Relaxed structures: PbTiO3/K0.5Na0.5NbO3 on KSbO3(001)

Each layer is strained to the substrate's lattice, and an alloy is one ordered cell. In a superlattice, the layers' middles were held while the interfaces relaxed.

A superlattice of the two layers (K5Na6Nb11O72Pb13Ti13), relaxed in r2SCAN:
120
Lattice="5.606 0 0 0 5.606 0 0 0 47.2598" pbc="T T T"
O 4.261 1.428 0.033
O 4.263 4.173 0.035
Ti 2.661 2.802 0.086
Nb 5.497 5.604 0.09
O 0.028 0.001 2.013
K 2.798 0 1.994
Na 0.026 2.799 2.02
O 2.755 2.801 2.006
O 1.367 1.405 4.007
O 4.201 1.414 3.973
Nb 2.912 2.804 3.959
O 1.335 4.165 4.004
O 4.17 4.221 3.97
Nb 0.104 5.603 4.019
K 2.831 0 5.975
Na 0.12 2.8 5.991
O 2.777 2.804 5.967
O 5.588 5.604 5.974
Nb 0 0 7.949
O 1.389 1.414 7.946
O 4.216 1.413 7.949
Nb 2.803 2.803 7.949
O 1.39 4.193 7.949
O 4.217 4.192 7.952
O 0.002 0.002 9.937
K 2.803 0 9.937
Na 0 2.803 9.937
O 2.801 2.801 9.937
Nb 0 0 11.924
O 1.389 1.414 11.927
O 4.216 1.413 11.924
Nb 2.803 2.803 11.924
O 1.39 4.193 11.924
O 4.217 4.192 11.921
K 2.803 0 13.911
Na 0 2.803 13.911
O 2.805 2.805 13.911
O 5.604 5.604 13.911
O 1.387 1.434 15.866
O 4.238 1.463 15.896
Nb 2.82 2.703 15.897
O 1.381 4.211 15.897
O 4.189 4.238 15.913
Nb 0.016 5.506 15.896
O 0.008 0.07 17.878
Na 0.144 2.708 17.852
O 2.72 2.785 17.88
K 2.843 5.569 17.853
O 4.323 4.06 19.785
Nb 0.135 0.022 19.864
O 4.025 1.246 19.872
O 1.214 1.564 19.904
Nb 2.937 2.796 19.865
O 1.496 4.331 19.873
O 2.791 2.833 21.821
O 5.467 5.559 21.823
Na 0.25 2.853 21.939
Pb 3.017 0.012 22.014
O 1.336 1.409 23.74
Ti 0.167 0.005 23.79
O 4.121 1.384 23.786
Ti 2.935 2.812 23.789
O 1.335 4.196 23.78
O 4.119 4.226 23.82
O 5.533 0.017 25.748
Pb 0.258 2.813 25.714
O 2.668 2.784 25.747
Pb 3.074 0.014 25.772
Ti 0.134 0.005 27.718
O 4.126 1.383 27.68
Ti 2.95 2.806 27.712
O 4.126 4.223 27.666
O 1.325 1.414 27.767
O 1.322 4.191 27.751
Pb 2.96 0.004 29.671
Pb 0.2 2.809 29.676
O 2.814 2.807 29.668
O 5.45 5.6 29.671
O 1.399 1.404 31.528
O 1.404 4.207 31.528
Ti 0 0 31.63
Ti 2.803 2.803 31.63
O 4.202 1.399 31.731
O 4.207 4.202 31.731
O 0.137 0 33.583
O 2.666 2.803 33.583
Pb 5.595 2.802 33.583
Pb 2.814 5.605 33.583
O 4.202 1.399 35.436
O 4.207 4.202 35.436
Ti 0 0 35.537
Ti 2.803 2.803 35.537
O 1.399 1.404 35.639
O 1.404 4.207 35.639
Pb 2.792 0.001 37.491
O 5.469 0 37.491
Pb 0.011 2.804 37.491
O 2.94 2.803 37.491
Ti 5.482 0.001 39.437
O 1.473 1.39 39.373
Ti 2.696 2.805 39.442
O 1.474 4.215 39.372
O 4.276 1.409 39.5
O 4.277 4.193 39.501
Pb 2.567 0.006 41.401
O 2.871 2.799 41.4
Pb 5.342 2.806 41.397
O 0.15 5.605 41.403
Ti 5.47 0 43.336
O 4.29 1.415 43.336
O 4.289 4.189 43.334
O 1.49 1.375 43.382
Ti 2.658 2.804 43.385
O 1.488 4.227 43.381
Pb 2.558 0.003 45.294
O 2.93 2.802 45.316
Pb 5.348 2.803 45.316
O 0.086 5.604 45.308
O 1.457 1.401 47.245
O 1.458 4.206 47.247
